Relaxed crystal structures

Na5Pb (C2/m), relaxed in r2SCAN:
{"group": "C2/m", "cell": {"a": 10.649, "b": 5.417, "c": 6.762, "beta": 104.84}, "sites": [["Na", "2a", 0, 0, 0], ["Na", "4i", 0.3174, 0, 0.6641], ["Na", "4i", 0.3644, 0, 0.2217], ["Pb", "2c", 0, 0, 0.5]]}

Na4Tl (I4/m), relaxed in r2SCAN:
{"group": "I4/m", "cell": {"a": 7.778, "c": 5.019}, "sites": [["Na", "8h", 0.214, 0.3898, 0], ["Tl", "2a", 0, 0, 0]]}

NaTl3 (I4/mmm), relaxed in r2SCAN:
{"group": "I4/mmm", "cell": {"a": 4.756, "c": 9.95}, "sites": [["Na", "2a", 0, 0, 0], ["Tl", "2b", 0, 0, 0.5], ["Tl", "4d", 0, 0.5, 0.25]]}

NaTl2Pb (I4/mmm), relaxed in r2SCAN:
{"group": "I4/mmm", "cell": {"a": 4.937, "c": 9.332}, "sites": [["Na", "2a", 0, 0, 0], ["Pb", "2b", 0, 0, 0.5], ["Tl", "4d", 0, 0.5, 0.25]]}

Na3Tl4 (R-3m), relaxed in r2SCAN:
{"group": "R-3m", "cell": {"a": 5.249, "c": 25.182}, "sites": [["Na", "3a", 0, 0, 0], ["Na", "6c", 0, 0, 0.4307], ["Tl", "6c", 0, 0, 0.1807], ["Tl", "6c", 0, 0, 0.3049]]}

Tl3Pb (P63/mmc), relaxed in r2SCAN:
{"group": "P6_3/mmc", "cell": {"a": 7.143, "c": 5.522}, "sites": [["Tl", "6h", 0.8319, 0.6638, 0.25], ["Pb", "2c", "1/3", "2/3", 0.25]]}
